Relaxed surfaces of La4Pd3Bi8 (P-4m2)

Miller indices refer to the conventional cell with roughly a = 4.7 Å, c = 19.8 Å. A slab's termination, or an adsorbate's site, needn't be the most stable one. Unless it was free, the lattice is the bulk crystal's, which may come from another functional.

A (001) slab (8 Bi, 4 La and 3 Pd atoms), relaxed in r2SCAN+rVV10 with the first 7 atoms held:
15
Lattice="4.6458 0 0 0 4.6458 0 0 0 32.8082" pbc="T T F"
Pd 0 0 12.832
Pd 2.323 2.323 12.832
Bi 2.323 0 14.375
La 0 2.323 15.197
Bi 0 0 17.824
Bi 2.323 2.323 17.843
La 2.323 0 20.502
Bi 0 0 7.856
Bi 2.323 2.323 7.862
La 2.323 0 10.503
Bi 0 2.323 11.247
Bi 0 2.323 21.149
Pd 2.323 2.323 22.699
Bi 2.323 0 24.329
La 0 2.323 24.55

A (001) slab (8 Bi, 4 La and 3 Pd atoms), relaxed in r2SCAN+rVV10 with the first 6 atoms held:
15
Lattice="4.6458 0 0 0 4.6458 0 0 0 32.8412" pbc="T T F"
La 0 2.323 12.552
Bi 0 0 15.178
Bi 2.323 2.323 15.197
La 2.323 0 17.856
Bi 0 2.323 18.673
Pd 2.323 2.323 20.099
La 2.323 0 8.21
Bi 0 2.323 8.481
Pd 0 0 10.201
Pd 2.323 2.323 10.204
Bi 2.323 0 11.869
Bi 2.323 0 21.607
La 0 2.323 22.266
Bi 0 0 24.94
Bi 2.323 2.323 24.957

A (102) slab (24 Bi, 12 La and 9 Pd atoms), relaxed in r2SCAN+rVV10 with the first 15 atoms held:
45
Lattice="4.6458 0 0 0 21.8965 0 0 0 27.4665" pbc="T T F"
Bi 2.323 14.585 12.027
Bi 2.323 3.742 12.076
Bi 2.323 10.458 12.658
Pd 0 15.982 12.682
Bi 2.323 21.506 12.705
La 2.323 7.065 13.633
La 2.323 18.124 13.685
La 0 2.017 13.833
La 0 12.854 13.781
Pd 2.323 4.048 14.785
Bi 0 9.491 14.77
Pd 2.323 14.996 14.785
Bi 0 20.502 14.8
Bi 0 5.34 15.39
Bi 0 16.394 15.44
Bi 2.323 17.023 7.62
Bi 2.323 6.141 7.903
Bi 2.323 12.348 8.476
Bi 2.323 1.439 8.554
Pd 0 17.831 8.741
La 2.323 9.038 9.496
La 2.323 20.037 9.481
La 0 4.085 9.627
La 0 14.954 9.564
Bi 0 0.663 10.442
Bi 0 11.603 10.39
Pd 2.323 17.022 10.46
Pd 2.323 6.033 10.614
Bi 0 7.382 11.189
Bi 0 18.442 11.355
Bi 2.323 12.539 16.113
Bi 2.323 1.705 16.206
Bi 2.323 8.4 17.042
Pd 0 13.969 17
Bi 2.323 19.415 17.043
La 2.323 5.064 17.811
La 0 0.092 17.915
La 2.323 16.052 17.9
La 0 10.959 17.975
Pd 2.323 13.171 18.72
Pd 2.323 2.121 18.861
Bi 0 18.678 18.95
Bi 0 7.686 18.966
Bi 0 3.138 19.524
Bi 0 13.981 19.84

A (113) slab (32 Bi, 16 La and 12 Pd atoms), relaxed in r2SCAN+rVV10 with the first 24 atoms held:
60
Lattice="6.5702 0 0 3.2851 22.1416 0 0 0 26.9345" pbc="T T F"
La 4.928 20.605 11.342
Pd 3.285 17.755 11.76
Pd 6.57 17.755 11.76
La 4.928 14.905 12.178
Bi 1.643 7.962 12.395
Bi 3.285 11.823 12.48
Bi 6.57 11.805 12.471
Bi 8.213 15.642 12.544
La 4.928 8.693 12.758
Pd 3.285 5.953 13.231
La 4.928 3.213 13.703
Bi 4.928 18.405 13.918
Bi 3.285 0.083 13.982
Bi 6.57 0.101 13.991
Bi 1.643 3.944 14.067
La 8.213 19.142 14.284
Pd 3.285 16.293 14.702
Pd 6.57 16.293 14.702
La 8.213 13.443 15.12
Bi 4.928 6.499 15.337
Bi 3.285 10.343 15.413
Bi 6.57 10.36 15.422
Bi 4.928 14.18 15.486
La 1.643 7.23 15.7
Bi 4.949 21.251 7.846
Bi 3.388 2.951 8.109
Bi 6.472 3.003 8.143
La 4.923 6.192 8.059
Bi 1.735 6.903 8.194
La 8.239 22.035 8.437
Pd 3.472 19.235 9.089
Pd 6.388 19.237 9.085
Bi 4.875 9.433 9.429
La 8.216 16.493 9.389
Bi 4.935 16.978 9.526
Bi 6.674 13.189 9.597
Bi 3.163 13.255 9.606
La 1.686 10.092 9.857
Pd 6.555 7.438 10.256
La 1.671 4.683 10.748
Bi 3.305 1.611 10.947
Bi 6.579 1.597 10.945
Bi 8.212 19.901 11.013
Bi 4.976 5.395 11.189
Pd 6.537 4.453 16.197
La 1.824 1.864 16.628
Bi 6.459 20.823 16.841
Bi 8.228 17.085 16.93
Bi 3.379 20.92 16.852
Bi 5.113 2.279 17.101
La 4.942 17.547 17.074
Pd 3.083 14.811 17.397
Pd 6.772 14.827 17.39
La 4.941 12.02 18.005
Bi 6.408 8.914 18.231
Bi 3.331 9.01 18.295
La 4.705 5.692 18.423
Bi 1.393 5.162 18.454
Bi 8.22 12.78 18.624
Pd 3.28 3.246 18.833

A (114) slab (32 Bi, 16 La and 12 Pd atoms), relaxed in r2SCAN+rVV10 with the first 30 atoms held:
60
Lattice="6.5702 0 0 0 23.7864 0 0 0 25.0171" pbc="T T F"
Bi 1.643 6.73 10.558
Bi 1.643 18.721 10.623
La 4.928 7.411 11.009
Pd 3.285 4.634 11.139
Bi 0 10.535 11.109
Bi 3.285 10.551 11.12
Pd 0 16.527 11.139
Pd 3.285 16.527 11.139
La 4.928 19.407 11.077
La 4.928 13.648 11.202
Bi 0 22.519 11.17
Bi 3.285 22.503 11.159
La 4.928 1.857 11.269
Bi 1.643 2.537 11.72
Bi 1.643 14.334 11.656
Bi 4.928 4.916 13.297
Bi 4.928 16.906 13.361
La 1.643 5.596 13.748
Bi 3.285 8.72 13.847
La 1.643 17.592 13.815
Pd 0 2.819 13.878
Bi 0 8.737 13.858
La 1.643 11.833 13.94
Pd 0 14.712 13.878
Pd 3.285 14.712 13.878
Bi 0 20.688 13.897
Bi 3.285 20.705 13.908
La 1.643 0.042 14.008
Bi 4.928 12.519 14.395
Bi 4.928 0.723 14.459
Bi 5.183 8.842 7.595
Bi 4.935 20.487 7.633
Bi 6.312 11.943 8.346
La 1.893 9.188 8.409
Bi 2.819 12.419 8.389
La 1.645 21.183 8.402
Bi 0.076 0.456 8.453
Bi 3.17 0.477 8.543
Pd 6.299 6.571 8.6
La 1.688 15.701 8.605
Pd 3.499 18.32 8.663
Pd 6.342 18.333 8.658
La 1.452 3.723 8.751
Bi 4.748 4.35 8.808
Bi 4.967 15.99 8.83
Bi 1.463 3.103 16.209
Bi 1.682 15.25 16.187
La 4.737 3.73 16.266
Pd 3.014 0.882 16.417
Pd 0.214 12.92 16.354
Pd 3.057 12.906 16.359
La 4.973 15.538 16.412
Bi 6.455 6.976 16.474
Bi 3.361 6.997 16.564
La 4.93 10.057 16.615
Bi 6.104 18.82 16.628
La 5.178 22.052 16.609
Bi 3.027 19.297 16.671
Bi 1.65 10.753 17.384
Bi 1.898 22.398 17.422
